Relaxed surfaces of YNiC2 (Amm2)

Miller indices refer to the conventional cell with roughly a = 3.6 Å, b = 4.5 Å, c = 6.0 Å. A slab's termination, or an adsorbate's site, needn't be the most stable one. Unless it was free, the lattice is the bulk crystal's, which may come from another functional.

A (111) slab (12 C, 6 Ni and 6 Y atoms), relaxed in r2SCAN with the first 8 atoms held:
24
Lattice="3.7368 0 0 1.0469 5.0911 0 0 0 29.204" pbc="T T F"
C 1.891 0.908 12.741
C 2.711 0.138 13.517
Y 3.736 2.563 13.638
Ni 1.866 4.831 13.918
C 1.891 3.472 15.286
C 2.711 2.702 16.062
Y 2.689 0.035 16.184
Ni 0.819 2.304 16.463
C 2.919 1.058 7.991
C 3.759 0.151 8.448
Y 1.095 2.544 8.549
Ni 2.892 4.804 8.881
C 2.941 3.412 10.195
C 3.772 2.68 10.986
Y 3.726 0.008 11.09
Ni 1.863 2.258 11.374
C 0.84 0.936 17.818
C 1.649 0.178 18.622
Y 2.663 2.592 18.718
Ni 4.552 4.881 19.038
C 0.818 3.521 20.431
C 1.576 2.591 21.108
Y 1.623 0.007 21.242
Ni 3.423 2.196 21.32

A (100) slab (8 C, 4 Ni and 4 Y atoms), relaxed in r2SCAN with the first 8 atoms held:
16
Lattice="3.7368 0 0 -1.0469 3.5872 0 0 0 27.9443" pbc="T T F"
Y -1.046 3.586 11.263
Ni 1.871 1.399 13.069
C -0.021 1.964 13.069
C 0.799 3.057 13.069
Y -1.046 3.586 14.875
Ni 1.871 1.399 16.682
C -0.021 1.964 16.682
C 0.799 3.057 16.682
Y 3.724 0.009 7.733
C -0.062 1.978 9.394
C 0.774 3.093 9.394
Ni 1.83 1.43 9.459
Y 3.728 0.007 18.625
Ni 1.922 1.361 20.204
C 0.039 1.951 20.191
C 0.828 3.003 20.191

A (102) slab (14 C, 7 Ni and 7 Y atoms), relaxed in r2SCAN with the first 12 atoms held:
28
Lattice="4.4837 0 0 -2.2418 4.6893 0 0 0 29.9955" pbc="T T F"
Ni 2.242 0.972 12.257
Y 0 2.782 12.902
C 0.683 0.247 13.132
C 3.8 0.247 13.132
Ni 2.242 3.756 14.56
Y 2.242 0.876 15.206
C -0.683 3.031 15.436
C 0.683 3.031 15.436
Ni 0 1.849 16.863
Y 2.242 3.66 17.509
C 1.559 1.125 17.739
C 2.925 1.125 17.739
Ni 0 0.099 8.09
Y 2.242 1.899 8.276
C -0.655 4.043 8.38
C 0.655 4.043 8.38
Ni 0 2.738 9.849
Y 2.242 4.656 10.649
C 1.559 2.134 10.807
C 2.924 2.134 10.807
Ni 0 4.65 19.185
Y 0 1.764 19.764
C -1.555 3.935 20.093
C 1.555 3.935 20.093
Ni 2.242 2.736 21.512
Y 0 4.585 22.046
C -0.649 1.992 22.237
C 0.649 1.992 22.237

A (211) slab (14 C, 7 Ni and 7 Y atoms), relaxed in r2SCAN with the first 10 atoms held:
28
Lattice="3.7368 0 0 -1.643 8.0326 0 0 0 26.3553" pbc="T T F"
C 0.021 2.566 11.368
Ni 1.866 2.062 11.622
Y 1.046 4.828 12.252
C 1.891 0.339 12.49
C 1.068 7.395 12.982
Ni -0.824 6.891 13.236
Y -0.001 1.624 13.865
C -0.799 5.168 14.103
C 0.021 4.191 14.595
Ni 1.866 3.687 14.849
C 2.902 2.016 8.055
C 0.002 1.041 8.303
Ni 1.833 0.468 8.553
Y 1.073 3.231 8.981
C 0.239 6.741 9.35
C 1.037 5.764 9.76
Ni -0.847 5.261 10.055
Y -1.622 8.009 10.558
C 2.938 3.535 10.898
Y 1.022 6.44 15.453
C 1.903 1.971 15.702
C 2.728 1.017 16.257
Ni 0.837 0.501 16.455
Y 0.002 3.272 17.107
C -0.816 6.852 17.43
Ni 1.805 5.299 17.837
C -0.052 5.729 17.763
Y 1.039 7.94 18.524
